Relaxed structures: Fm-3m Co2MnGe(110) on Pm-3m SrTiO3(100)

2 cells of Co2MnGe(110) on 3 of SrTiO3(100), with [1-10] along [010]; the film is strained by +3.2% and −2.7% in the plane and −0.3% along its normal. The learned potential PET-MAD placed the film on the substrate, for up to three pairs of terminations. DFT then relaxed up to 6 Å on each side of the interface, with the rest of the substrate held and the rest of the film rigid, and the same atoms of each slab alone.

The interface (24 Co, 12 Ge, 12 Mn, 45 O, 15 Sr and 15 Ti atoms), relaxed in r2SCAN+rVV10:
123
Lattice="3.902 0 0 0 11.7059 0 0 0 43.2" pbc="T T F"
O 1.948 1.948 6.651
O 1.948 5.85 6.651
O 1.948 9.752 6.651
Sr 0.004 0.002 6.859
Sr 0.004 3.904 6.859
Sr 0.004 7.806 6.859
O 3.901 1.949 8.597
Ti 1.952 1.952 8.552
O 1.95 3.9 8.596
Ti 1.952 5.854 8.552
O 3.901 5.851 8.597
O 1.95 7.802 8.596
Ti 1.952 9.756 8.552
O 3.901 9.753 8.597
O 1.95 11.704 8.596
Sr 0.002 0.001 10.605
O 1.95 1.949 10.562
Sr 0.002 3.903 10.605
O 1.95 5.851 10.562
Sr 0.002 7.805 10.605
O 1.95 9.753 10.562
O 1.951 0 12.498
O 0 1.951 12.498
Ti 1.951 1.951 12.498
O 1.951 3.902 12.498
O 0 5.853 12.498
Ti 1.951 5.853 12.498
O 1.951 7.804 12.498
O 0 9.755 12.498
Ti 1.951 9.755 12.498
Sr 0 0 14.448
O 1.951 1.951 14.448
Sr 0 3.902 14.448
O 1.951 5.853 14.448
Sr 0 7.804 14.448
O 1.951 9.755 14.448
O 1.951 0 16.399
O 0 1.951 16.399
Ti 1.951 1.951 16.399
O 1.951 3.902 16.399
O 0 5.853 16.399
Ti 1.951 5.853 16.399
O 1.951 7.804 16.399
O 0 9.755 16.399
Ti 1.951 9.755 16.399
Sr 0 0 18.351
O 1.951 1.951 18.351
Sr 0 3.902 18.351
O 1.951 5.853 18.351
Sr 0 7.804 18.351
O 1.951 9.755 18.351
O 1.952 -0.001 20.235
Ti 1.948 1.946 20.29
O 0 1.964 20.287
O 1.952 3.892 20.348
O 0.001 5.853 20.296
Ti 1.95 5.854 20.298
O 1.952 7.813 20.348
O 0.001 9.741 20.289
Ti 1.946 9.762 20.29
Sr 3.9 0.001 22.145
Sr 0.002 3.88 22.246
O 1.953 5.853 22.246
Sr 3.9 7.829 22.248
O 1.947 1.806 22.253
O 1.95 9.895 22.256
O 3.898 1.772 24.01
O 0 9.945 24.016
Ti 1.961 2.018 24.206
O 1.952 3.88 24.156
O 0.001 5.851 24.211
Ti 1.951 5.852 24.167
O 1.951 7.827 24.157
Ti 1.946 9.691 24.208
O 1.95 11.704 25.034
Mn 3.901 11.693 25.989
Mn 0.001 5.847 26.239
Co 1.952 4.192 26.255
Co 1.951 7.503 26.254
Co 1.952 1.409 26.589
Ge 0.001 2.8 26.589
Ge 0 8.892 26.593
Co 1.953 10.283 26.591
Ge 1.951 5.846 28.32
Co 0 4.42 28.369
Co 0 7.271 28.37
Co 0 1.4 28.471
Mn 1.951 2.928 28.457
Mn 1.951 8.765 28.458
Co 0 10.296 28.473
Ge 1.952 11.701 28.571
Ge 0 2.942 30.425
Co 1.951 4.393 30.407
Mn 0 5.846 30.413
Co 1.951 7.3 30.408
Ge 0 8.753 30.426
Co 1.951 1.485 30.455
Co 1.951 10.21 30.455
Mn 0 11.701 30.482
Co 3.901 1.457 32.43
Mn 1.95 2.921 32.43
Co 3.901 4.384 32.43
Ge 1.95 5.847 32.43
Co 3.901 7.31 32.43
Mn 1.95 8.774 32.43
Co 3.901 10.237 32.43
Ge 1.95 11.7 32.43
Co 1.95 1.457 34.428
Ge 3.901 2.921 34.428
Co 1.95 4.384 34.428
Mn 3.901 5.847 34.428
Co 1.95 7.31 34.428
Ge 3.901 8.774 34.428
Co 1.95 10.237 34.428
Mn 3.901 11.7 34.428
Co 3.901 1.457 36.425
Mn 1.95 2.921 36.425
Co 3.901 4.384 36.425
Ge 1.95 5.847 36.425
Co 3.901 7.31 36.425
Mn 1.95 8.774 36.425
Co 3.901 10.237 36.425
Ge 1.95 11.7 36.425

The strained slab of Fm-3m Co2MnGe(110) alone (24 Co, 12 Ge and 12 Mn atoms), relaxed in r2SCAN+rVV10:
48
Lattice="3.902 0 0 0 11.7059 0 0 0 23.04" pbc="T T F"
Mn 0.214 5.837 6.51
Mn 0.214 11.69 6.51
Co 2.165 1.522 6.583
Ge 0.214 2.911 6.552
Co 2.165 4.3 6.583
Co 2.165 7.375 6.583
Ge 0.214 8.764 6.552
Co 2.165 10.153 6.583
Ge 2.165 5.837 8.508
Ge 2.165 11.69 8.508
Co 0.214 1.44 8.552
Mn 2.165 2.911 8.557
Co 0.214 4.381 8.552
Co 0.214 7.293 8.552
Mn 2.165 8.764 8.557
Co 0.214 10.234 8.552
Co 2.165 1.446 10.531
Ge 0.214 2.911 10.528
Co 2.165 4.375 10.531
Mn 0.214 5.837 10.533
Co 2.165 7.299 10.531
Ge 0.214 8.764 10.528
Co 2.165 10.228 10.531
Mn 0.214 11.69 10.533
Co 0.214 1.447 12.519
Mn 2.165 2.911 12.519
Co 0.214 4.374 12.519
Ge 2.165 5.837 12.519
Co 0.214 7.3 12.519
Mn 2.165 8.764 12.519
Co 0.214 10.227 12.519
Ge 2.165 11.69 12.519
Co 2.165 1.447 14.517
Ge 0.214 2.911 14.517
Co 2.165 4.374 14.517
Mn 0.214 5.837 14.517
Co 2.165 7.3 14.517
Ge 0.214 8.764 14.517
Co 2.165 10.227 14.517
Mn 0.214 11.69 14.517
Co 0.214 1.447 16.515
Mn 2.165 2.911 16.515
Co 0.214 4.374 16.515
Ge 2.165 5.837 16.515
Co 0.214 7.3 16.515
Mn 2.165 8.764 16.515
Co 0.214 10.227 16.515
Ge 2.165 11.69 16.515

The interface (24 Co, 12 Ge, 12 Mn, 45 O, 15 Sr and 15 Ti atoms), relaxed in r2SCAN+rVV10:
123
Lattice="3.902 0 0 0 11.7059 0 0 0 44.8" pbc="T T F"
O 1.989 0.035 7.29
O 0.046 1.98 7.296
O 1.989 3.937 7.29
O 0.046 5.881 7.296
O 1.989 7.839 7.29
O 0.046 9.783 7.296
Ti 1.89 1.905 7.383
Ti 1.89 5.806 7.383
Ti 1.89 9.708 7.383
Sr 3.867 3.886 9.124
Sr 3.867 7.787 9.124
Sr 3.867 11.69 9.124
O 1.97 1.957 9.224
O 1.97 5.859 9.224
O 1.97 9.761 9.224
O 1.979 0.001 11.175
Ti 1.908 1.948 11.192
O 0.022 1.952 11.174
O 1.979 3.902 11.175
Ti 1.908 5.85 11.192
O 0.022 5.854 11.174
O 1.979 7.804 11.175
O 0.022 9.756 11.174
Ti 1.908 9.752 11.192
Sr 0 0 13.114
O 1.951 1.951 13.114
Sr 0 3.902 13.114
O 1.951 5.853 13.114
Sr 0 7.804 13.114
O 1.951 9.755 13.114
O 1.951 0 15.065
O 0 1.951 15.065
Ti 1.951 1.951 15.065
O 1.951 3.902 15.065
O 0 5.853 15.065
Ti 1.951 5.853 15.065
O 1.951 7.804 15.065
O 0 9.755 15.065
Ti 1.951 9.755 15.065
Sr 0 0 17.015
O 1.951 1.951 17.015
Sr 0 3.902 17.015
O 1.951 5.853 17.015
Sr 0 7.804 17.015
O 1.951 9.755 17.015
O 1.951 0 18.966
O 0 1.951 18.966
Ti 1.951 1.951 18.966
O 1.951 3.902 18.966
O 0 5.853 18.966
Ti 1.951 5.853 18.966
O 1.951 7.804 18.966
O 0 9.755 18.966
Ti 1.951 9.755 18.966
O 1.951 2.009 20.876
Sr 0 3.814 20.898
Sr 0 7.884 20.899
O 1.951 9.677 20.89
Sr 0 11.686 20.891
O 1.951 5.874 20.989
O 0 1.956 22.812
O 0 9.719 22.843
O 1.951 11.695 22.758
Ti 1.952 1.918 22.912
O 1.951 3.93 22.918
Ti 1.951 5.833 22.852
O 0 5.845 23.038
O 1.951 7.756 23.015
Ti 1.951 9.76 22.952
Sr 0.001 0.012 24.687
O 1.951 1.879 24.741
Sr 0 3.849 24.721
Sr 0 7.809 24.741
O 1.951 9.868 24.782
O 1.951 5.743 25.208
Mn 1.952 5.662 27.104
Mn 1.952 11.441 27.731
Co 0.001 1.298 27.761
Ge 1.952 2.708 27.763
Co 0.001 4.103 27.792
Co 0.001 7.096 27.793
Ge 1.952 8.478 27.778
Co 0.001 9.885 27.765
Co 1.952 1.204 29.74
Mn 0.001 2.685 29.747
Co 1.952 4.181 29.694
Ge 0.001 5.588 29.691
Co 1.952 6.992 29.688
Co 1.952 9.973 29.735
Ge 0.001 11.444 29.702
Mn 0.001 8.493 29.753
Co 0.001 1.204 31.711
Ge 1.952 2.674 31.701
Co 0.001 4.131 31.713
Mn 1.952 5.586 31.711
Co 0.001 7.039 31.713
Ge 1.952 8.498 31.701
Co 0.001 9.97 31.712
Mn 1.952 11.439 31.716
Co 1.951 1.195 33.701
Mn 0 2.658 33.701
Co 1.951 4.122 33.701
Ge 0 5.585 33.701
Co 1.951 7.048 33.701
Mn 0 8.511 33.701
Co 1.951 9.975 33.701
Ge 0 11.438 33.701
Co 0 1.195 35.699
Ge 1.951 2.658 35.699
Co 0 4.122 35.699
Mn 1.951 5.585 35.699
Co 0 7.048 35.699
Ge 1.951 8.511 35.699
Co 0 9.975 35.699
Mn 1.951 11.438 35.699
Co 1.951 1.195 37.697
Mn 0 2.658 37.697
Co 1.951 4.122 37.697
Ge 0 5.585 37.697
Co 1.951 7.048 37.697
Mn 0 8.511 37.697
Co 1.951 9.975 37.697
Ge 0 11.438 37.697
